Relaxed structures from a DFT study of the reaction N-H* + SiMe3Cl → N-SiMe2Cl* + CH4 (first ligand exchange) on β-Si3N4(0001) with 6.0 NH2 and 6.0 NH per nm²

They can include metastable forms and reference structures, such as a clean host or a free molecule. Learned potentials proposed many of the starting structures, and made any amorphous part.

A slab (C2ClH50N69Si46), relaxed in r2SCAN+rVV10 with the first 60 atoms held:
168
Lattice="13.1581 0 0 -6.5791 11.3953 0 0 0 27.5" pbc="T T F"
H 10.907 0.976 6
H 6.859 1.361 6
H 1.971 1.461 6
H 4.328 4.775 6
H 0.28 5.159 6
H 8.55 5.26 6
H -2.251 8.573 6
H 6.859 8.958 6
H 1.971 9.058 6
H 4.546 1.866 6.36
H -0.657 2.727 6.36
H 9.269 3.005 6.359
H -2.033 5.664 6.36
H 5.922 6.525 6.36
H 2.689 6.803 6.359
H 4.546 9.463 6.36
H -0.657 10.323 6.36
H -3.89 10.602 6.359
N 8.772 0 7.197
Si 10.487 0.212 7.197
Si 7.731 1.379 7.197
Si 1.52 2.207 7.197
N -0.203 2.392 7.197
N 4.609 2.426 7.197
N 8.752 2.779 7.197
N 2.193 3.798 7.197
Si 3.908 4.011 7.197
Si 1.152 5.177 7.197
Si 8.099 6.006 7.197
N -1.97 6.225 7.197
N 6.376 6.191 7.197
N 2.173 6.577 7.197
N -4.386 7.597 7.197
Si -2.672 7.809 7.197
Si 7.731 8.975 7.197
Si 1.52 9.804 7.197
N -0.203 9.989 7.197
N 4.609 10.023 7.197
N -4.406 10.375 7.197
N 4.386 0 8.649
N 10.985 1.02 8.649
N 1.97 1.372 8.649
N 6.783 1.406 8.649
Si 5.059 1.591 8.649
Si -1.152 2.42 8.649
Si 9.251 3.586 8.649
N -2.193 3.799 8.649
N 4.406 4.818 8.649
N 0.203 5.205 8.649
N 8.549 5.171 8.649
Si -1.52 5.389 8.649
Si 5.427 6.218 8.649
Si 2.672 7.384 8.649
N 4.386 7.597 8.649
N -2.173 8.617 8.649
N 1.97 8.969 8.649
N 6.782 9.003 8.649
Si 5.059 9.188 8.649
Si -1.152 10.017 8.649
Si -3.908 11.183 8.649
Si 10.492 0.2 10.103
Si 7.738 1.39 10.103
Si 1.506 2.208 10.101
N -0.218 2.392 10.093
N 4.617 2.413 10.094
N 8.76 2.791 10.093
N 2.193 3.799 10.132
Si 3.915 3.998 10.101
Si 1.159 5.189 10.101
Si 8.087 6.006 10.102
N -1.96 6.213 10.094
N 6.361 6.19 10.094
N 2.183 6.59 10.093
N -4.385 7.597 10.132
Si -2.664 7.798 10.102
Si 7.737 8.987 10.103
Si 1.504 9.801 10.106
N -0.22 9.989 10.095
N 4.615 10.008 10.096
N -4.4 10.389 10.094
N 2.192 11.392 10.136
N 4.381 0.001 11.642
N 10.989 1.002 11.555
N 1.951 1.376 11.554
N 6.795 1.422 11.558
Si 5.075 1.584 11.554
Si -1.164 2.407 11.554
Si 9.25 3.602 11.554
N -2.19 3.8 11.644
N 4.415 4.798 11.557
N 0.218 5.226 11.556
N 8.532 5.174 11.555
Si -1.504 5.388 11.556
Si 5.42 6.205 11.556
Si 2.673 7.399 11.55
N 4.389 7.597 11.65
N -2.167 8.6 11.557
N 1.94 8.966 11.568
N 6.795 9.016 11.558
Si 5.076 9.187 11.559
Si -1.167 10.01 11.555
Si -3.916 11.198 11.555
N -0.153 2.428 12.93
N 4.563 2.443 12.939
N 8.765 2.723 12.934
N 6.423 6.217 12.939
N -2.018 6.253 12.937
N 2.21 6.496 12.936
N -0.165 10.048 12.936
N 4.558 10.055 12.939
N -4.409 10.324 12.938
Si 10.477 0.237 13.027
Si 7.726 1.37 13.021
Si 1.537 2.204 13.019
Si 3.903 4.014 13.015
Si 1.147 5.148 13.015
Si 8.119 6.007 13.02
Si -2.683 7.826 13.02
Si 7.721 8.961 13.025
Si 1.525 9.818 13.031
N 8.771 0.002 13.197
N 2.199 3.792 13.182
N -4.387 7.598 13.184
H 4.142 1.81 13.619
H 9.526 2.667 13.612
H -0.497 3.098 13.616
H -2.436 5.619 13.619
H 3.012 6.361 13.557
H 6.087 6.901 13.617
H -3.656 10.287 13.624
H -0.512 10.72 13.619
H 4.213 9.428 13.661
H 1.922 7.876 14.106
N 10.918 1.165 14.411
N 6.735 1.335 14.439
N 2.096 1.375 14.428
N 4.34 4.925 14.421
N 0.145 5.088 14.418
N 8.684 5.175 14.424
N -2.237 8.73 14.422
N 1.965 8.863 14.398
N 6.722 8.884 14.432
H 11.901 1.369 14.519
H 6.064 2.086 14.529
H 5.321 5.132 14.55
H -1.259 8.945 14.55
H 1.773 0.43 14.575
H 8.389 4.218 14.556
H -0.525 5.832 14.555
H 6.071 9.633 14.616
H 10.535 0.791 15.27
H 7.282 1.243 15.286
H 2.043 1.918 15.279
H 3.916 4.593 15.277
H 0.63 4.858 15.273
H 8.631 5.704 15.283
H -2.669 8.426 15.284
H 7.201 8.606 15.276
Si 1.992 9.008 16.086
H 0.252 10.771 16.236
H 3.058 6.807 16.361
H 1.31 6.714 16.635
Cl 3.681 10.101 16.711
C 2.205 7.314 16.82
H -0.337 9.216 16.807
C 0.526 9.888 16.816
H 0.707 10.19 17.85
H 2.37 7.363 17.897

A slab (C2ClH50N69Si46), relaxed in r2SCAN+rVV10 with the first 60 atoms held:
168
Lattice="13.1581 0 0 -6.5791 11.3953 0 0 0 27.5" pbc="T T F"
H 10.907 0.976 6
H 6.859 1.361 6
H 1.971 1.461 6
H 4.328 4.775 6
H 0.28 5.159 6
H 8.55 5.26 6
H -2.251 8.573 6
H 6.859 8.958 6
H 1.971 9.058 6
H 4.546 1.866 6.36
H -0.657 2.727 6.36
H 9.269 3.005 6.359
H -2.033 5.664 6.36
H 5.922 6.525 6.36
H 2.689 6.803 6.359
H 4.546 9.463 6.36
H -0.657 10.323 6.36
H -3.89 10.602 6.359
N 8.772 0 7.197
Si 10.487 0.212 7.197
Si 7.731 1.379 7.197
Si 1.52 2.207 7.197
N -0.203 2.392 7.197
N 4.609 2.426 7.197
N 8.752 2.779 7.197
N 2.193 3.798 7.197
Si 3.908 4.011 7.197
Si 1.152 5.177 7.197
Si 8.099 6.006 7.197
N -1.97 6.225 7.197
N 6.376 6.191 7.197
N 2.173 6.577 7.197
N -4.386 7.597 7.197
Si -2.672 7.809 7.197
Si 7.731 8.975 7.197
Si 1.52 9.804 7.197
N -0.203 9.989 7.197
N 4.609 10.023 7.197
N -4.406 10.375 7.197
N 4.386 0 8.649
N 10.985 1.02 8.649
N 1.97 1.372 8.649
N 6.783 1.406 8.649
Si 5.059 1.591 8.649
Si -1.152 2.42 8.649
Si 9.251 3.586 8.649
N -2.193 3.799 8.649
N 4.406 4.818 8.649
N 0.203 5.205 8.649
N 8.549 5.171 8.649
Si -1.52 5.389 8.649
Si 5.427 6.218 8.649
Si 2.672 7.384 8.649
N 4.386 7.597 8.649
N -2.173 8.617 8.649
N 1.97 8.969 8.649
N 6.782 9.003 8.649
Si 5.059 9.188 8.649
Si -1.152 10.017 8.649
Si -3.908 11.183 8.649
Si 10.492 0.2 10.102
Si 7.738 1.389 10.103
Si 1.506 2.208 10.102
N -0.218 2.394 10.094
N 4.616 2.413 10.094
N 8.761 2.791 10.094
N 2.193 3.8 10.133
Si 3.914 3.998 10.101
Si 1.158 5.189 10.102
Si 8.086 6.006 10.102
N -1.961 6.212 10.095
N 6.361 6.19 10.094
N 2.182 6.59 10.094
N -4.386 7.597 10.131
Si -2.664 7.797 10.102
Si 7.738 8.987 10.102
Si 1.505 9.802 10.106
N -0.22 9.987 10.095
N 4.615 10.009 10.095
N -4.4 10.389 10.094
N 2.192 11.392 10.131
N 4.382 0.001 11.642
N 10.991 1.002 11.553
N 1.951 1.377 11.556
N 6.796 1.422 11.556
Si 5.077 1.585 11.554
Si -1.164 2.408 11.555
Si 9.246 3.601 11.557
N -2.193 3.799 11.647
N 4.413 4.799 11.557
N 0.218 5.228 11.56
N 8.53 5.175 11.557
Si -1.506 5.386 11.557
Si 5.419 6.206 11.555
Si 2.673 7.401 11.55
N 4.389 7.597 11.648
N -2.168 8.6 11.556
N 1.94 8.967 11.569
N 6.794 9.017 11.556
Si 5.076 9.186 11.556
Si -1.167 10.008 11.555
Si -3.914 11.199 11.555
N -0.153 2.428 12.931
N 4.567 2.445 12.938
N 8.752 2.728 12.939
N 6.421 6.221 12.939
N -2.023 6.25 12.938
N 2.21 6.504 12.941
N -0.166 10.04 12.937
N 4.558 10.052 12.936
N -4.406 10.322 12.938
Si 10.475 0.235 13.022
Si 7.72 1.368 13.025
Si 1.538 2.207 13.02
Si 3.905 4.014 13.016
Si 1.148 5.153 13.019
Si 8.116 6.006 13.021
Si -2.686 7.825 13.017
Si 7.722 8.961 13.02
Si 1.525 9.824 13.029
N 8.771 0.005 13.174
N 2.199 3.796 13.184
N 8.768 7.597 13.183
H 4.16 1.812 13.626
H 9.508 2.678 13.622
H -0.503 3.089 13.623
H -2.447 5.617 13.616
H 3.014 6.366 13.559
H 6.084 6.902 13.618
H 4.182 9.42 13.638
H -3.649 10.278 13.62
H -0.507 10.725 13.612
H 1.928 7.903 14.108
N 10.923 1.142 14.415
N 6.731 1.284 14.436
N 2.096 1.376 14.428
N 4.343 4.924 14.423
N 0.149 5.107 14.425
N 8.677 5.178 14.428
N -2.239 8.73 14.418
N 1.991 8.893 14.404
N 6.72 8.898 14.431
H 11.904 1.342 14.545
H 5.324 5.138 14.541
H -0.536 5.84 14.541
H -1.256 8.938 14.524
H 1.785 0.425 14.563
H 6.077 2.032 14.607
H 8.376 4.224 14.567
H 6.087 9.672 14.577
H 10.49 0.819 15.269
H 7.227 1.013 15.275
H 2.032 1.91 15.283
H 3.942 4.568 15.28
H 0.627 4.895 15.289
H 8.624 5.713 15.283
H -2.635 8.388 15.284
H 7.228 8.684 15.279
Si 1.979 8.966 16.101
H 3.131 6.831 16.429
H 4.289 8.152 16.376
H -0.035 7.612 16.52
H -0.406 9.339 16.631
C 3.312 7.856 16.765
Cl 2.404 10.909 16.764
C 0.334 8.576 16.881
H 3.351 7.862 17.855
H 0.415 8.53 17.969

A slab (C2ClH50N69Si46), relaxed in r2SCAN+rVV10 with the first 60 atoms held:
168
Lattice="13.1581 0 0 -6.5791 11.3953 0 0 0 27.5" pbc="T T F"
H 10.907 0.976 6
H 6.859 1.361 6
H 1.971 1.461 6
H 4.328 4.775 6
H 0.28 5.159 6
H 8.55 5.26 6
H -2.251 8.573 6
H 6.859 8.958 6
H 1.971 9.058 6
H 4.546 1.866 6.36
H -0.657 2.727 6.36
H 9.268 3.005 6.359
H -2.033 5.664 6.36
H 5.922 6.525 6.36
H 2.69 6.803 6.359
H 4.546 9.463 6.36
H -0.657 10.323 6.36
H -3.89 10.602 6.359
N 8.772 0 7.197
Si 10.487 0.212 7.197
Si 7.731 1.378 7.197
Si 1.52 2.207 7.197
N -0.203 2.392 7.197
N 4.609 2.426 7.197
N 8.752 2.779 7.197
N 2.193 3.798 7.197
Si 3.908 4.011 7.197
Si 1.152 5.177 7.197
Si 8.099 6.006 7.197
N -1.97 6.225 7.197
N 6.376 6.19 7.197
N 2.173 6.577 7.197
N -4.386 7.597 7.197
Si -2.672 7.809 7.197
Si 7.731 8.975 7.197
Si 1.52 9.804 7.197
N -0.203 9.989 7.197
N 4.609 10.023 7.197
N -4.406 10.375 7.197
N 4.386 0 8.649
N 10.985 1.02 8.649
N 1.97 1.372 8.649
N 6.782 1.406 8.649
Si 5.059 1.591 8.649
Si -1.152 2.42 8.649
Si 9.251 3.586 8.649
N -2.193 3.798 8.649
N 4.406 4.818 8.649
N 0.203 5.205 8.649
N 8.549 5.171 8.649
Si -1.52 5.39 8.649
Si 5.427 6.218 8.649
Si 2.672 7.384 8.649
N 4.386 7.597 8.649
N -2.173 8.617 8.649
N 1.97 8.969 8.649
N 6.782 9.003 8.649
Si 5.059 9.188 8.649
Si -1.152 10.017 8.649
Si -3.908 11.183 8.649
Si 10.492 0.201 10.104
Si 7.738 1.39 10.103
Si 1.504 2.208 10.102
N -0.22 2.391 10.095
N 4.617 2.414 10.093
N 8.761 2.791 10.094
N 2.192 3.799 10.132
Si 3.913 3.998 10.101
Si 1.159 5.189 10.102
Si 8.086 6.006 10.102
N -1.962 6.212 10.094
N 6.361 6.189 10.094
N 2.182 6.591 10.095
N -4.385 7.597 10.131
Si -2.664 7.798 10.102
Si 7.738 8.987 10.102
Si 1.504 9.801 10.107
N -0.219 9.988 10.094
N 4.616 10.009 10.097
N -4.4 10.389 10.094
N 2.192 11.392 10.137
N 4.382 0.002 11.641
N 10.986 1.001 11.56
N 1.949 1.376 11.556
N 6.795 1.424 11.556
Si 5.075 1.586 11.553
Si -1.165 2.406 11.556
Si 9.248 3.601 11.556
N -2.192 3.799 11.646
N 4.412 4.801 11.556
N 0.216 5.225 11.557
N 8.532 5.173 11.556
Si -1.505 5.386 11.556
Si 5.42 6.205 11.555
Si 2.672 7.4 11.553
N 4.389 7.596 11.649
N -2.165 8.6 11.557
N 1.941 8.968 11.57
N 6.797 9.016 11.557
Si 5.078 9.185 11.558
Si -1.167 10.009 11.554
Si -3.914 11.199 11.554
N -0.158 2.425 12.935
N 4.552 2.447 12.932
N 8.761 2.722 12.936
N 6.423 6.217 12.938
N -2.017 6.25 12.937
N 2.203 6.502 12.939
N -0.165 10.044 12.933
N 4.556 10.051 12.935
N -4.404 10.322 12.936
Si 10.475 0.231 13.031
Si 7.72 1.37 13.023
Si 1.534 2.205 13.02
Si 3.896 4.018 13.014
Si 1.143 5.152 13.018
Si 8.119 6.006 13.02
Si -2.68 7.824 13.02
Si 7.726 8.96 13.022
Si 1.525 9.82 13.031
N 8.768 0.003 13.207
N 2.193 3.794 13.183
N -4.384 7.596 13.181
H 4.136 1.813 13.613
H 9.514 2.677 13.623
H -0.501 3.095 13.623
H -2.436 5.618 13.619
H 3.001 6.374 13.566
H 6.089 6.905 13.613
H -3.652 10.287 13.623
H -0.511 10.721 13.612
H 4.244 9.423 13.669
H 1.877 7.888 14.149
N 10.925 1.132 14.434
N 6.697 1.329 14.411
N 2.093 1.374 14.428
N 4.334 4.928 14.421
N 0.142 5.098 14.422
N 8.681 5.175 14.426
N -2.23 8.724 14.426
N 1.948 8.879 14.415
N 6.732 8.88 14.424
H 11.91 1.335 14.532
H 6.03 2.081 14.508
H 5.313 5.147 14.544
H -0.528 5.844 14.544
H 1.774 0.425 14.565
H 8.374 4.223 14.564
H -1.247 8.923 14.552
H 6.073 9.616 14.622
H 10.565 0.73 15.29
H 7.162 1.129 15.283
H 2.024 1.91 15.282
H 3.922 4.587 15.278
H 0.636 4.902 15.282
H 8.631 5.709 15.282
H -2.661 8.411 15.284
H 7.187 8.565 15.269
Si 2.14 9.082 16.084
H 2.407 6.675 16.477
H 0.156 10.521 16.488
H 8.248 0.051 16.572
Cl 4.139 9.536 16.591
H 0.74 7.181 16.787
C 1.193 10.498 16.828
C 1.789 7.46 16.92
H 1.203 10.418 17.918
H 2.006 7.502 17.989

A slab (C2ClH50N69Si46), relaxed in r2SCAN+rVV10 with the first 60 atoms held:
168
Lattice="13.1581 0 0 -6.5791 11.3953 0 0 0 27.5" pbc="T T F"
H 10.907 0.976 6
H 6.859 1.361 6
H 1.971 1.461 6
H 4.328 4.775 6
H 0.28 5.159 6
H 8.55 5.26 6
H -2.251 8.573 6
H 6.859 8.958 6
H 1.971 9.058 6
H 4.546 1.866 6.36
H -0.657 2.727 6.36
H 9.269 3.005 6.359
H -2.033 5.664 6.36
H 5.922 6.525 6.36
H 2.689 6.803 6.359
H 4.546 9.463 6.36
H -0.657 10.323 6.36
H -3.89 10.602 6.359
N 8.772 0 7.197
Si 10.487 0.212 7.197
Si 7.731 1.379 7.197
Si 1.52 2.207 7.197
N -0.203 2.392 7.197
N 4.609 2.426 7.197
N 8.752 2.779 7.197
N 2.193 3.798 7.197
Si 3.908 4.011 7.197
Si 1.152 5.177 7.197
Si 8.099 6.006 7.197
N -1.97 6.225 7.197
N 6.376 6.191 7.197
N 2.173 6.577 7.197
N -4.386 7.597 7.197
Si -2.672 7.809 7.197
Si 7.731 8.975 7.197
Si 1.52 9.804 7.197
N -0.203 9.989 7.197
N 4.609 10.023 7.197
N -4.406 10.375 7.197
N 4.386 0 8.649
N 10.985 1.02 8.649
N 1.97 1.372 8.649
N 6.783 1.406 8.649
Si 5.059 1.591 8.649
Si -1.152 2.42 8.649
Si 9.251 3.586 8.649
N -2.193 3.799 8.649
N 4.406 4.818 8.649
N 0.203 5.205 8.649
N 8.549 5.171 8.649
Si -1.52 5.389 8.649
Si 5.427 6.218 8.649
Si 2.672 7.384 8.649
N 4.386 7.597 8.649
N -2.173 8.617 8.649
N 1.97 8.969 8.649
N 6.782 9.003 8.649
Si 5.059 9.188 8.649
Si -1.152 10.017 8.649
Si -3.908 11.183 8.649
Si 10.492 0.2 10.103
Si 7.738 1.389 10.103
Si 1.506 2.208 10.101
N -0.218 2.392 10.093
N 4.617 2.413 10.094
N 8.76 2.791 10.093
N 2.193 3.799 10.131
Si 3.915 3.998 10.101
Si 1.159 5.189 10.101
Si 8.087 6.006 10.102
N -1.96 6.213 10.094
N 6.361 6.19 10.094
N 2.183 6.59 10.093
N -4.386 7.597 10.132
Si -2.664 7.798 10.103
Si 7.737 8.987 10.103
Si 1.504 9.801 10.106
N -0.22 9.989 10.095
N 4.615 10.008 10.096
N -4.4 10.389 10.094
N 2.192 11.392 10.135
Si 2.673 7.399 11.55
N 4.381 0.001 11.643
N 10.989 1.002 11.555
N 1.951 1.376 11.555
N 6.795 1.422 11.558
Si 5.075 1.585 11.554
Si -1.164 2.408 11.553
Si 9.25 3.602 11.554
N -2.19 3.8 11.644
N 4.415 4.798 11.557
N 0.218 5.226 11.556
N 8.532 5.174 11.555
Si -1.504 5.388 11.556
Si 5.42 6.205 11.556
N 4.389 7.597 11.649
N -2.167 8.6 11.557
N 1.94 8.966 11.568
N 6.794 9.017 11.558
Si 5.076 9.187 11.559
Si -1.167 10.01 11.555
Si -3.916 11.198 11.555
N -0.153 2.429 12.93
N 4.564 2.443 12.94
N 8.764 2.724 12.934
N 6.423 6.216 12.939
N -2.019 6.252 12.937
N 2.21 6.496 12.936
N -0.164 10.048 12.937
N 4.557 10.055 12.939
N -4.409 10.323 12.938
Si 10.477 0.237 13.027
Si 7.726 1.37 13.021
Si 1.537 2.204 13.019
Si 3.903 4.014 13.015
Si 1.147 5.149 13.015
Si 8.119 6.006 13.02
Si -2.684 7.826 13.02
Si 7.72 8.961 13.025
Si 1.525 9.818 13.03
N 8.771 0.002 13.196
N 2.199 3.792 13.182
N 8.77 7.598 13.184
H 4.144 1.81 13.62
H 9.526 2.667 13.612
H -0.497 3.099 13.616
H -2.437 5.619 13.618
H 3.013 6.361 13.556
H 6.087 6.9 13.617
H -3.657 10.287 13.625
H -0.509 10.724 13.617
H 4.206 9.427 13.658
H 1.929 7.877 14.107
N 10.918 1.166 14.41
N 6.735 1.333 14.439
N 2.096 1.376 14.428
N 4.339 4.926 14.421
N 0.144 5.09 14.418
N 8.683 5.175 14.424
N -2.237 8.73 14.422
N 1.969 8.865 14.398
N 6.721 8.883 14.431
H 11.901 1.37 14.518
H 6.066 2.085 14.532
H -1.259 8.953 14.541
H 1.772 0.431 14.576
H 8.39 4.218 14.557
H 5.32 5.132 14.552
H -0.526 5.834 14.55
H 6.065 9.629 14.612
H 10.535 0.793 15.269
H 7.281 1.234 15.285
H 2.044 1.919 15.279
H 3.912 4.597 15.276
H 0.629 4.864 15.274
H 8.632 5.704 15.283
H -2.657 8.416 15.286
H 7.201 8.611 15.278
Si 1.982 9.011 16.086
H 0.223 10.757 16.222
H 3.061 6.818 16.367
H 1.312 6.715 16.638
Cl 3.658 10.118 16.721
C 2.204 7.32 16.823
H -0.35 9.197 16.798
C 0.505 9.879 16.807
H 0.679 10.188 17.839
H 2.367 7.372 17.901
